Relaxed surfaces of TeSnZn4Ge4As6 (F-43m)

Miller indices refer to the conventional cell with roughly a = 11.5 Å. A slab's termination, or an adsorbate's site, needn't be the most stable one. Unless it was free, the lattice is the bulk crystal's, which may come from another functional.

A (111) slab (12 As, 8 Ge, 2 Sn, 2 Te and 8 Zn atoms), relaxed in r2SCAN with the first 16 atoms held:
32
Lattice="8.1626 0 0 -4.0813 7.069 0 0 0 25.1301" pbc="T T F"
Ge -1.925 3.601 10.438
Ge 1.925 3.601 10.438
Ge 0 6.936 10.438
Zn 0 0 10.524
As 0 2.347 11.325
Sn 4.081 2.356 11.318
As -2.049 5.896 11.325
As 2.049 5.896 11.325
Zn 0 2.32 13.805
Zn -2.072 5.909 13.805
Zn 2.072 5.909 13.805
Ge 4.081 2.356 13.959
As 2.032 1.173 14.644
As 6.13 1.173 14.644
As 4.081 4.722 14.644
Te 0 4.713 14.651
Te 0 0 6.845
Ge 0 4.713 6.812
Zn 2.096 1.21 7.692
Zn 6.067 1.21 7.692
Zn 4.081 4.649 7.692
As -1.945 3.59 8.009
As 1.945 3.59 8.009
As 0 6.958 8.009
Ge 2.275 1.314 17.139
Ge 5.887 1.314 17.139
Ge 4.081 4.442 17.139
Zn 0 4.713 17.285
Sn 0 0 17.389
As 4.081 0.026 18.145
As 2.063 3.522 18.145
As 6.1 3.522 18.145

A (110) slab (18 As, 12 Ge, 3 Sn, 3 Te and 12 Zn atoms), relaxed in r2SCAN:
48
Lattice="8.1626 0 0 0 11.5437 0 0 0 26.5875" pbc="T T F"
As 2.147 8.445 7.089
As 6.016 8.445 7.089
Zn 0 9.459 7.61
Ge 4.081 9.679 7.699
Te 0 0.268 8.722
Sn 0 5.596 8.785
As 4.081 5.786 9.044
Ge 2.133 7.215 9.296
Ge 6.03 7.215 9.296
As 4.081 11.541 9.274
Zn 2.08 1.262 9.761
Zn 6.082 1.262 9.761
Zn 4.081 4.541 11.139
Zn 0 10.304 11.128
Ge 0 4.477 11.243
As 1.97 8.768 11.226
As 6.193 8.768 11.226
Ge 4.081 10.013 11.24
As 2.054 3.075 11.303
As 6.109 3.075 11.303
As 0 0.124 13.294
Sn 4.081 0.127 13.294
Ge 1.927 1.67 13.294
Ge 6.235 1.67 13.294
As 0 5.856 13.294
Te 4.081 5.964 13.294
Zn 1.933 7.385 13.294
Zn 6.23 7.385 13.294
As 2.054 3.075 15.285
As 6.109 3.075 15.285
Ge 0 4.477 15.344
Ge 4.081 10.013 15.347
Zn 4.081 4.541 15.448
As 1.97 8.768 15.362
As 6.193 8.768 15.362
Zn 0 10.304 15.46
Zn 2.08 1.262 16.827
Zn 6.082 1.262 16.827
Ge 2.133 7.215 17.292
Ge 6.03 7.215 17.292
As 4.081 11.541 17.313
As 4.081 5.786 17.544
Sn 0 5.596 17.803
Te 0 0.268 17.865
Ge 4.081 9.679 18.889
Zn 0 9.459 18.978
As 2.147 8.445 19.498
As 6.016 8.445 19.498

A (331) slab (24 As, 16 Ge, 4 Sn, 4 Te and 16 Zn atoms), relaxed in r2SCAN with the first 32 atoms held:
64
Lattice="8.1626 0 0 4.0813 17.79 0 0 0 23.9141" pbc="T T F"
Ge 2.156 8.974 9.795
Ge 6.007 8.974 9.795
Zn 4.081 17.761 9.788
Ge 8.163 17.737 9.945
As 4.081 7.479 10.148
Sn 8.163 7.491 10.145
As 6.114 16.384 10.137
As 10.212 16.384 10.137
Ge 4.081 12.066 11.045
Zn 2.072 3.299 11.133
Zn 6.09 3.299 11.133
Zn 8.163 12.157 11.174
As 4.081 1.884 11.467
Te 8.163 1.873 11.469
As 6.13 10.77 11.477
As 10.195 10.77 11.477
Zn 4.081 6.525 12.437
Ge 6.237 15.529 12.444
Ge 10.088 15.529 12.444
Ge 8.163 6.501 12.593
As 2.049 5.148 12.785
As 6.114 5.148 12.785
Sn 4.081 14.045 12.793
As 8.163 14.033 12.796
Ge 4.081 0.83 13.693
Zn 8.163 0.922 13.823
Zn 6.154 9.853 13.781
Zn 10.171 9.853 13.781
Te 4.081 8.427 14.118
As 8.163 8.438 14.115
As 6.114 17.324 14.126
As 10.212 17.324 14.126
Sn 4.081 0.647 7.302
As 8.163 0.988 7.416
As 2.169 9.44 7.364
As 5.994 9.44 7.364
Ge 4.081 10.911 7.423
Zn 8.163 10.518 7.581
Ge 1.991 2.238 7.876
Ge 6.171 2.238 7.876
Ge 8.163 5.792 8.005
Te 8.163 12.996 8.379
As 1.932 4.39 8.835
As 6.231 4.39 8.835
Zn 4.081 5.448 8.818
As 4.081 12.979 8.769
Zn 6.095 14.276 9.028
Zn 10.23 14.276 9.028
Ge 1.92 4.067 15.026
Ge 6.243 4.067 15.026
As 6.174 11.901 15.073
As 10.152 11.901 15.073
Zn 8.163 13.328 15.255
Ge 4.081 12.989 15.408
As 8.163 2.68 15.564
Sn 4.081 2.585 15.743
Ge 8.163 6.88 15.97
Zn 6.138 15.841 16.039
Zn 10.187 15.841 16.039
Zn 4.081 6.718 16.057
As 1.947 5.802 16.83
As 6.216 5.802 16.83
As 4.081 14.884 16.821
Te 8.163 14.969 17.305

A (100) slab (12 As, 8 Ge, 2 Sn, 2 Te and 8 Zn atoms), relaxed in r2SCAN with the first 12 atoms held:
32
Lattice="8.1626 0 0 0 8.1626 0 0 0 25.8237" pbc="T T F"
Sn 0 0 11.446
As 0 4.081 11.434
Te 4.081 4.081 11.446
As 4.081 0 11.458
Zn 4.081 2.009 12.912
Zn 4.081 6.154 12.912
Ge 0 2.156 12.971
Ge 0 6.007 12.971
As 2.049 2.032 14.332
As 6.114 2.032 14.332
As 2.049 6.13 14.332
As 6.114 6.13 14.332
Ge 4.081 6.901 6.918
Ge 4.081 1.135 7.903
Zn 0 6.461 7.923
As 1.906 1.939 8.443
As 6.257 1.939 8.443
As 2.247 6.129 8.529
As 5.916 6.129 8.529
Zn 2.007 3.955 9.925
Zn 6.155 3.955 9.925
Ge 2.153 8.142 9.942
Ge 6.009 8.142 9.942
Ge 1.876 4.092 15.673
Ge 6.286 4.092 15.673
Zn 1.985 0.015 15.876
Zn 6.177 0.015 15.876
Sn 4.081 3.04 16.745
As 4.081 0.546 17.158
As 0 4.301 17.223
Zn 0 2.003 17.522
Te 0 7.748 17.636
